Relaxed crystal structures

Li2CoO3 (C2/m), relaxed in HSE06:
{"group": "C2/m", "cell": {"a": 4.859, "b": 8.331, "c": 4.977, "beta": 109.82}, "sites": [["Co", "4g", 0, 0.1704, 0], ["Li", "2b", 0, 0.5, 0], ["Li", "2c", 0, 0, 0.5], ["Li", "4h", 0, 0.6604, 0.5], ["O", "4i", 0.2145, 0, 0.2226], ["O", "8j", 0.2511, 0.3178, 0.2206]]}

Li3CoO4 (P-1), relaxed in r2SCAN+U:
{"group": "P-1", "cell": {"a": 4.873, "b": 5.006, "c": 5.663, "alpha": 89.96, "beta": 89.38, "gamma": 69.3}, "sites": [["Li", "2i", 0.2381, 0.0022, 0.1172], ["Li", "2i", 0.2407, 0.4932, 0.8818], ["Li", "2i", 0.2437, 0.0069, 0.6281], ["Co", "2i", 0.2563, 0.5006, 0.3644], ["O", "2i", 0.0045, 0.7088, 0.6074], ["O", "2i", 0.0241, 0.7411, 0.1451], ["O", "2i", 0.4681, 0.263, 0.1544], ["O", "2i", 0.4874, 0.7207, 0.3896]]}

Li2CoO3 (C2/c), relaxed in r2SCAN+U:
{"group": "C2/c", "cell": {"a": 4.881, "b": 8.367, "c": 9.489, "beta": 99.52}, "sites": [["Li", "8f", 0.2462, 0.0802, 0.0013], ["Li", "4d", 0.25, 0.25, 0.5], ["Li", "4e", 0, 0.0845, 0.25], ["Co", "4e", 0, 0.4138, 0.25], ["Co", "4e", 0, 0.7544, 0.25], ["O", "8f", 0.1379, 0.2655, 0.1382], ["O", "8f", 0.1053, 0.5844, 0.1398], ["O", "8f", 0.1372, 0.9035, 0.137]]}
